Relaxed structures: Fm-3m ZrB12(111) on R-3m TlSbTe2(0001)

3 cells of ZrB12(111) on 4 of TlSbTe2(0001), with [11-2] along [1-210]; the film is strained by −1.7% and −1.7% in the plane and +0.3% along its normal. The learned potential PET-MAD placed the film on the substrate, for up to three pairs of terminations. DFT then relaxed up to 6 Å on each side of the interface, with the rest of the substrate held and the rest of the film rigid, and the same atoms of each slab alone.

The interface (108 B, 12 Sb, 24 Te, 12 Tl and 9 Zr atoms), relaxed in r2SCAN+rVV10:
165
Lattice="-8.8971 0 0 4.4486 -7.7051 0 0 0 50.4" pbc="T T F"
Tl 0.025 -7.701 7.049
Tl -2.199 -3.849 7.049
Te -4.461 -5.141 8.95
Te -6.685 -1.289 8.95
Te 0.017 -5.132 9
Te -2.207 -1.28 9
Sb -2.25 -6.435 10.559
Sb -4.474 -2.582 10.559
Sb 2.171 -6.457 10.888
Sb -0.054 -2.605 10.888
Te -2.224 -3.853 12.473
Te 2.224 -3.853 12.473
Te -4.449 0 12.473
Te 0 0 12.473
Tl -4.449 -5.137 14.635
Tl 0 -5.137 14.635
Tl -6.673 -1.284 14.635
Tl -2.224 -1.284 14.635
Te -2.224 -6.421 16.797
Te 2.224 -6.421 16.797
Te -4.449 -2.568 16.797
Te 0 -2.568 16.797
Sb -2.224 -3.853 18.512
Sb 2.224 -3.853 18.512
Sb -4.449 0 18.512
Sb 0 0 18.512
Te -4.449 -5.137 20.228
Te 0 -5.137 20.228
Te -6.673 -1.284 20.228
Te -2.224 -1.284 20.228
Tl -2.224 -6.421 22.39
Tl 2.224 -6.421 22.39
Tl -4.449 -2.568 22.39
Tl 0 -2.568 22.39
Te 2.197 -3.851 24.509
Te -2.161 -3.816 24.487
Te -8.879 -0.025 24.506
Te 0.023 -7.685 24.573
Sb -6.561 -1.349 26.116
Sb -4.39 -5.132 26.235
Sb 0.04 -5.09 26.353
Sb -2.149 -1.276 26.377
Te -2.32 -6.402 27.967
Te 2.362 -6.335 27.955
Te -4.459 -2.657 27.952
Te 0.049 -2.534 28.039
Tl 0.073 -7.688 29.74
Tl -2.014 -4.041 29.779
B -3.496 -5.167 31.72
B -3.512 -3.375 31.735
B -0.403 -3.379 31.749
B -1.987 -6.011 31.782
B -4.999 -5.93 31.834
B -0.428 -5.123 31.764
B -4.999 -2.591 31.834
B -1.971 -2.476 31.776
B 1.016 -2.468 31.834
B -1.908 -7.697 31.884
B 1.001 -6.009 31.873
B -1.885 -0.796 31.856
B 4.014 -7.561 32.322
B 2.377 -5.137 32.299
B -6.531 -3.373 32.305
B -4.886 -0.964 32.34
B -7.813 -0.741 32.314
B -3.341 -0.076 32.342
B -2.973 -4.264 33.246
B -1.439 -5.141 33.281
B -1.437 -3.379 33.262
B 1.547 -6.503 33.444
B 3.245 -6.166 33.436
B -5.646 -2.353 33.436
B -7.34 -2.02 33.436
B -1.767 -0.097 33.446
B -6.202 -0.715 33.451
Zr 0.803 -4.263 34.15
Zr -3.332 -6.654 34.166
Zr -3.333 -1.867 34.182
B -3.823 -4.262 34.734
B -1.007 -2.628 34.739
B -1.036 -7.633 34.794
B 0.512 -6.733 34.791
B -1.017 -5.884 34.751
B -5.327 -5.155 34.786
B -5.326 -3.362 34.788
B 0.519 -1.774 34.784
B -1.037 -0.878 34.789
B -1.972 -7.694 36.237
B 1.045 -7.691 36.238
B 3.983 -7.649 36.237
B -4.91 -5.996 36.236
B -1.975 -5.952 36.237
B 1.044 -5.949 36.236
B -3.404 -5.122 36.238
B -0.465 -5.081 36.237
B 2.477 -5.126 36.237
B -6.423 -3.383 36.237
B -3.405 -3.381 36.236
B -0.462 -3.428 36.236
B -1.972 -2.558 36.237
B 1.045 -2.554 36.238
B -4.914 -2.513 36.237
B -4.91 -0.86 36.236
B -7.853 -0.813 36.236
B -1.975 -0.815 36.237
B 0.041 -7.698 37.686
B -1.475 -6.822 37.686
B 0.041 -5.948 37.685
B -4.408 -5.13 37.686
B -5.923 -4.254 37.686
B -4.408 -3.38 37.685
B 0.041 -2.561 37.686
B -1.475 -1.685 37.686
B 0.041 -0.811 37.685
Zr 2.499 -6.822 38.377
Zr -1.949 -4.254 38.377
Zr -6.398 -1.685 38.377
B -3.935 -7.698 39.061
B -2.42 -6.823 39.06
B -3.935 -5.948 39.06
B 0.514 -5.13 39.061
B 2.029 -4.255 39.06
B 0.514 -3.38 39.06
B -3.935 -2.562 39.061
B -2.42 -1.686 39.06
B -3.935 -0.811 39.06
B -1.924 -7.69 40.512
B 1.015 -7.651 40.512
B 3.961 -7.693 40.511
B -4.937 -5.951 40.51
B -1.924 -5.953 40.511
B 1.016 -5.993 40.512
B -3.434 -5.083 40.512
B -0.488 -5.125 40.511
B 2.525 -5.122 40.512
B -6.372 -3.385 40.511
B -3.433 -3.425 40.512
B -0.489 -3.383 40.51
B -4.936 -2.556 40.511
B -1.924 -2.554 40.512
B 1.015 -2.515 40.512
B -7.881 -0.857 40.512
B -4.937 -0.814 40.51
B -1.923 -0.817 40.511
B -2.934 -7.679 41.967
B -4.424 -6.82 41.967
B -2.934 -5.962 41.967
B 1.515 -5.11 41.967
B 0.025 -4.252 41.967
B 1.514 -3.394 41.967
B -2.934 -2.542 41.967
B -4.424 -1.683 41.967
B -2.934 -0.825 41.967
Zr -0.463 -6.818 42.448
Zr -4.912 -4.249 42.448
Zr -0.463 -1.681 42.448
B 2.039 -7.624 43.245
B 3.426 -6.823 43.247
B 2.04 -6.022 43.24
B -2.409 -5.055 43.245
B -1.023 -4.254 43.247
B -2.408 -3.454 43.24
B -6.858 -2.487 43.245
B -5.471 -1.686 43.247
B -6.857 -0.885 43.24

The strained slab of Fm-3m ZrB12(111) alone (108 B and 9 Zr atoms), relaxed in r2SCAN+rVV10:
117
Lattice="-8.8971 0 0 4.4486 -7.7051 0 0 0 25.6" pbc="T T F"
B -2.05 -5.931 7.012
B -3.508 -5.117 7.034
B -0.454 -5.013 7.048
B -3.506 -3.258 6.995
B -0.463 -3.324 6.985
B -2.05 -2.428 7.032
B -1.897 -7.634 7.137
B -5.046 -2.538 7.113
B 0.952 -2.377 7.124
B 0.943 -5.957 7.17
B -5.035 -5.822 7.165
B -1.925 -0.742 7.161
B 3.988 -7.475 7.627
B 2.319 -5.056 7.602
B -6.585 -3.297 7.598
B -4.909 -0.892 7.594
B -7.843 -0.64 7.611
B -3.394 -0.002 7.595
B -1.496 -5.074 8.547
B -3.017 -4.165 8.535
B -1.466 -3.312 8.534
B 1.502 -6.447 8.742
B 3.193 -6.082 8.746
B -5.692 -2.278 8.723
B -7.385 -1.934 8.725
B -6.232 -0.634 8.732
B -1.795 -0.021 8.743
Zr -3.39 -6.594 9.511
Zr 0.807 -4.194 9.497
Zr -3.398 -1.74 9.507
B -1.062 -5.809 10.044
B -3.867 -4.177 10.038
B -1.046 -2.558 10.036
B -1.077 -7.561 10.089
B 0.468 -6.666 10.091
B -5.374 -5.071 10.09
B -5.374 -3.283 10.085
B 0.48 -1.698 10.081
B -1.074 -0.807 10.086
B -2.014 -7.618 11.539
B 1.002 -7.614 11.54
B 3.941 -7.573 11.539
B -4.953 -5.92 11.539
B -2.017 -5.875 11.539
B 1.001 -5.873 11.538
B -3.446 -5.046 11.54
B -0.508 -5.004 11.539
B 2.434 -5.049 11.539
B -0.504 -3.351 11.539
B -6.466 -3.307 11.539
B -3.447 -3.304 11.538
B -2.014 -2.481 11.539
B 1.002 -2.477 11.54
B -4.956 -2.436 11.539
B -4.953 -0.783 11.539
B -7.896 -0.736 11.538
B -2.017 -0.738 11.539
B -0.002 -7.621 12.988
B -1.517 -6.746 12.989
B -0.002 -5.871 12.988
B -4.45 -5.053 12.988
B -5.966 -4.177 12.989
B -4.451 -3.303 12.988
B -0.002 -2.485 12.988
B -1.517 -1.609 12.989
B -0.002 -0.734 12.988
Zr 2.457 -6.745 13.68
Zr -1.992 -4.177 13.68
Zr -6.44 -1.609 13.68
B -3.977 -7.622 14.363
B -2.463 -6.747 14.362
B -3.977 -5.872 14.363
B 0.471 -5.053 14.363
B 1.986 -4.178 14.362
B 0.471 -3.303 14.363
B -3.977 -2.485 14.363
B -2.463 -1.61 14.362
B -3.977 -0.735 14.363
B -1.966 -7.613 15.814
B 0.972 -7.575 15.815
B 3.918 -7.617 15.814
B -4.98 -5.874 15.813
B -1.966 -5.877 15.813
B 0.973 -5.917 15.815
B -3.476 -5.006 15.815
B -0.531 -5.048 15.814
B 2.482 -5.045 15.814
B -6.415 -3.308 15.813
B -3.475 -3.348 15.815
B -0.532 -3.306 15.813
B -4.979 -2.48 15.814
B -1.966 -2.477 15.814
B 0.972 -2.438 15.815
B -7.924 -0.78 15.815
B -4.98 -0.738 15.813
B -1.966 -0.74 15.813
B -2.977 -7.602 17.269
B -4.466 -6.744 17.269
B -2.977 -5.885 17.269
B 1.472 -5.034 17.269
B -0.018 -4.175 17.269
B 1.472 -3.317 17.269
B -2.977 -2.465 17.269
B -4.466 -1.607 17.269
B -2.977 -0.749 17.269
Zr -0.506 -6.741 17.75
Zr -4.954 -4.173 17.75
Zr -0.506 -1.604 17.75
B 1.997 -7.547 18.547
B 3.383 -6.746 18.549
B 1.998 -5.946 18.543
B -2.452 -4.979 18.547
B -1.066 -4.178 18.549
B -2.451 -3.377 18.543
B -6.9 -2.41 18.547
B -5.514 -1.609 18.549
B -6.899 -0.809 18.543

The interface (108 B, 12 Sb, 24 Te, 12 Tl and 9 Zr atoms), relaxed in r2SCAN+rVV10:
165
Lattice="-8.8971 0 0 4.4486 -7.7051 0 0 0 50.4" pbc="T T F"
Tl 0.025 -7.701 7.043
Tl -2.199 -3.849 7.043
Te -4.461 -5.141 8.944
Te -6.685 -1.289 8.944
Te 0.017 -5.132 8.994
Te -2.207 -1.28 8.994
Sb -2.25 -6.435 10.553
Sb -4.474 -2.582 10.553
Sb 2.171 -6.457 10.882
Sb -0.054 -2.605 10.882
Te -2.224 -3.853 12.467
Te 2.224 -3.853 12.467
Te -4.449 0 12.467
Te 0 0 12.467
Tl -4.449 -5.137 14.629
Tl 0 -5.137 14.629
Tl -6.673 -1.284 14.629
Tl -2.224 -1.284 14.629
Te -2.224 -6.421 16.79
Te 2.224 -6.421 16.79
Te -4.449 -2.568 16.79
Te 0 -2.568 16.79
Sb -2.224 -3.853 18.506
Sb 2.224 -3.853 18.506
Sb -4.449 0 18.506
Sb 0 0 18.506
Te -4.449 -5.137 20.222
Te 0 -5.137 20.222
Te -6.673 -1.284 20.222
Te -2.224 -1.284 20.222
Tl -2.224 -6.421 22.384
Tl 2.224 -6.421 22.384
Tl -4.449 -2.568 22.384
Tl 0 -2.568 22.384
Te -4.404 -7.684 24.496
Te 0.062 -7.691 24.513
Te -6.65 -3.842 24.491
Te -2.179 -3.808 24.51
Sb -4.423 -4.984 26.101
Sb 0.048 -5.081 26.345
Sb -6.781 -1.259 26.304
Sb -2.162 -1.229 26.312
Te -2.194 -6.422 27.943
Te -4.393 -2.508 27.91
Te 2.299 -6.342 27.962
Te 0.039 -2.545 28.047
Tl 0.137 -7.42 29.917
Tl -4.033 -4.796 30.016
B 2.441 -7.26 31.812
B -5.048 -6.435 31.789
B -0.62 -5.56 31.773
B -2.03 -4.723 31.777
B -0.608 -3.941 31.827
B -5.026 -2.962 31.795
B -6.418 -2.147 31.832
B -5.016 -1.32 31.777
B -0.607 -0.349 31.828
Zr -2.57 -7.26 32.601
Zr 1.895 -4.7 32.592
Zr -2.566 -2.127 32.592
B 1.405 -7.262 33.106
B -0.104 -6.416 33.108
B -4.535 -5.564 33.117
B -3.033 -4.711 33.111
B -4.527 -3.836 33.121
B -0.081 -2.999 33.077
B -7.485 -2.139 33.087
B -0.086 -1.276 33.089
B -4.528 -0.44 33.11
B -2.53 -3.818 34.546
B -1.095 -2.994 34.542
B -6.98 -1.252 34.538
B -4.035 -6.439 34.565
B -1.093 -6.391 34.579
B 1.921 -6.389 34.551
B -5.544 -5.564 34.562
B -2.527 -5.562 34.576
B 0.418 -5.526 34.552
B 0.414 -3.869 34.551
B -5.541 -3.824 34.577
B -6.977 -2.994 34.567
B -4.033 -2.953 34.567
B -4.037 -1.3 34.568
B -1.092 -1.258 34.567
B -8.482 -0.389 34.552
B -5.546 -0.425 34.551
B -2.529 -0.425 34.568
B -0.602 -7.281 36.017
B 0.918 -6.394 36.007
B -3.533 -5.582 36.02
B -5.049 -4.705 36.019
B -3.523 -3.83 36.009
B 0.916 -3.016 36.014
B -0.602 -2.14 36.012
B -7.974 -1.261 36.002
B -3.527 -0.442 36.02
Zr 3.378 -7.276 36.701
Zr -1.071 -4.707 36.701
Zr -5.519 -2.139 36.701
B -1.541 -7.276 37.39
B -3.058 -6.402 37.39
B 1.393 -5.584 37.389
B -5.99 -4.707 37.39
B 1.391 -3.834 37.39
B -3.056 -3.016 37.389
B -1.541 -2.139 37.39
B -3.058 -1.265 37.39
B -7.504 -0.447 37.389
B -4.062 -6.405 38.839
B -1.043 -6.403 38.838
B 1.9 -6.45 38.838
B -5.491 -5.576 38.84
B 0.389 -5.58 38.839
B -2.552 -5.534 38.839
B -2.549 -3.881 38.838
B -5.492 -3.835 38.838
B 0.387 -3.837 38.839
B -7.001 -2.966 38.839
B -4.059 -3.011 38.839
B -1.042 -3.008 38.84
B -6.997 -1.313 38.838
B -4.062 -1.268 38.839
B -1.043 -1.266 38.838
B -8.508 -0.443 38.839
B -5.491 -0.439 38.84
B -2.552 -0.398 38.839
B -3.547 -7.271 40.265
B -2.025 -6.415 40.295
B 2.409 -5.595 40.315
B 0.902 -4.702 40.265
B -6.473 -3.846 40.295
B -2.04 -3.027 40.315
B -3.547 -2.134 40.265
B -2.025 -1.278 40.295
B -6.488 -0.458 40.315
Zr 0.381 -7.25 40.883
Zr -4.068 -4.681 40.883
Zr 0.381 -2.113 40.883
B -4.518 -7.272 41.608
B -0.07 -4.704 41.608
B -4.518 -2.136 41.608
B -1.508 -5.627 41.707
B -5.957 -3.059 41.707
B -1.508 -0.49 41.707
B 2.895 -6.398 41.75
B -1.553 -3.83 41.75
B -6.002 -1.262 41.75
B -4.319 -6.246 42.969
B -2.781 -5.431 42.983
B 0.13 -3.678 42.969
B -7.23 -2.862 42.983
B -4.319 -1.109 42.969
B -2.781 -0.294 42.983
B 1.637 -6.325 43.14
B 0.139 -5.561 43.122
B -2.811 -3.757 43.14
B -4.309 -2.992 43.122
B -7.26 -1.189 43.14
B 0.139 -0.424 43.122
B 3.128 -5.46 43.322
B -1.321 -2.892 43.322
B -5.769 -0.323 43.322
B -1.347 -6.341 43.365
B -5.795 -3.773 43.365
B -1.347 -1.204 43.365

The strained slab of Fm-3m ZrB12(111) alone (108 B and 9 Zr atoms), relaxed in r2SCAN+rVV10:
117
Lattice="-8.8971 0 0 4.4486 -7.7051 0 0 0 25.6" pbc="T T F"
B 2.471 -7.237 7.034
B -5.031 -6.455 7.022
B -0.596 -5.485 7.036
B -1.977 -4.669 7.034
B -0.583 -3.886 7.022
B -5.045 -2.917 7.035
B -6.426 -2.101 7.034
B -5.031 -1.318 7.022
B -0.596 -0.348 7.036
Zr -2.553 -7.242 7.791
Zr 1.896 -4.673 7.791
Zr -2.553 -2.105 7.791
B 1.419 -7.246 8.302
B -0.077 -6.394 8.308
B -4.513 -5.543 8.301
B -3.029 -4.678 8.302
B -4.526 -3.825 8.308
B -0.065 -2.975 8.301
B -7.478 -2.109 8.302
B -0.077 -1.257 8.308
B -4.513 -0.407 8.301
B 1.932 -6.362 9.748
B -2.517 -3.793 9.748
B -6.965 -1.225 9.748
B -4.023 -6.414 9.761
B -1.08 -6.366 9.774
B -5.529 -5.536 9.752
B -2.517 -5.535 9.769
B 0.43 -5.501 9.76
B -5.529 -3.798 9.774
B 0.426 -3.845 9.761
B -6.965 -2.967 9.769
B -1.081 -2.968 9.752
B -4.019 -2.932 9.76
B -4.023 -1.277 9.761
B -1.08 -1.229 9.774
B -8.467 -0.364 9.76
B -5.53 -0.399 9.752
B -2.517 -0.399 9.769
B -0.59 -7.25 11.218
B 0.936 -6.37 11.209
B -3.519 -5.556 11.22
B -5.038 -4.681 11.218
B -3.513 -3.802 11.209
B 0.93 -2.988 11.22
B -0.59 -2.113 11.218
B -7.961 -1.234 11.209
B -3.519 -0.419 11.22
Zr 3.389 -7.249 11.905
Zr -1.059 -4.681 11.905
Zr -5.508 -2.112 11.905
B -1.53 -7.249 12.593
B -3.046 -6.376 12.593
B 1.404 -5.558 12.593
B -5.978 -4.681 12.593
B 1.402 -3.807 12.593
B -3.044 -2.989 12.593
B -1.53 -2.112 12.593
B -3.046 -1.239 12.593
B -7.493 -0.421 12.593
B -4.05 -6.379 14.042
B -1.032 -6.377 14.041
B 1.911 -6.423 14.042
B 0.401 -5.553 14.042
B -5.479 -5.55 14.043
B -2.541 -5.508 14.042
B -2.537 -3.855 14.042
B -5.48 -3.808 14.041
B 0.398 -3.81 14.042
B -4.047 -2.985 14.042
B -1.031 -2.981 14.043
B -6.989 -2.94 14.042
B -6.986 -1.287 14.042
B -4.05 -1.242 14.042
B -1.032 -1.24 14.041
B -8.496 -0.416 14.042
B -5.479 -0.413 14.043
B -2.541 -0.371 14.042
B -3.535 -7.245 15.468
B -2.013 -6.388 15.498
B 2.42 -5.569 15.519
B 0.913 -4.676 15.468
B -6.462 -3.82 15.498
B -2.028 -3 15.519
B -3.535 -2.108 15.468
B -2.013 -1.252 15.498
B -6.477 -0.432 15.519
Zr 0.392 -7.223 16.086
Zr -4.056 -4.655 16.086
Zr 0.392 -2.086 16.086
B -4.507 -7.246 16.811
B -0.058 -4.678 16.811
B -4.507 -2.109 16.811
B -1.496 -5.601 16.91
B -5.945 -3.032 16.91
B -1.496 -0.464 16.91
B 2.907 -6.372 16.953
B -1.542 -3.804 16.953
B -5.99 -1.235 16.953
B -4.307 -6.22 18.172
B -2.77 -5.404 18.187
B 0.142 -3.651 18.172
B -7.218 -2.836 18.187
B -4.307 -1.083 18.172
B -2.77 -0.268 18.187
B 1.649 -6.299 18.343
B 0.151 -5.534 18.326
B -2.8 -3.731 18.343
B -4.298 -2.966 18.326
B -7.248 -1.162 18.343
B 0.151 -0.397 18.326
B -5.758 -5.434 18.525
B -1.309 -2.865 18.525
B -5.758 -0.297 18.525
B -1.335 -6.315 18.568
B -5.784 -3.746 18.568
B -1.335 -1.178 18.568
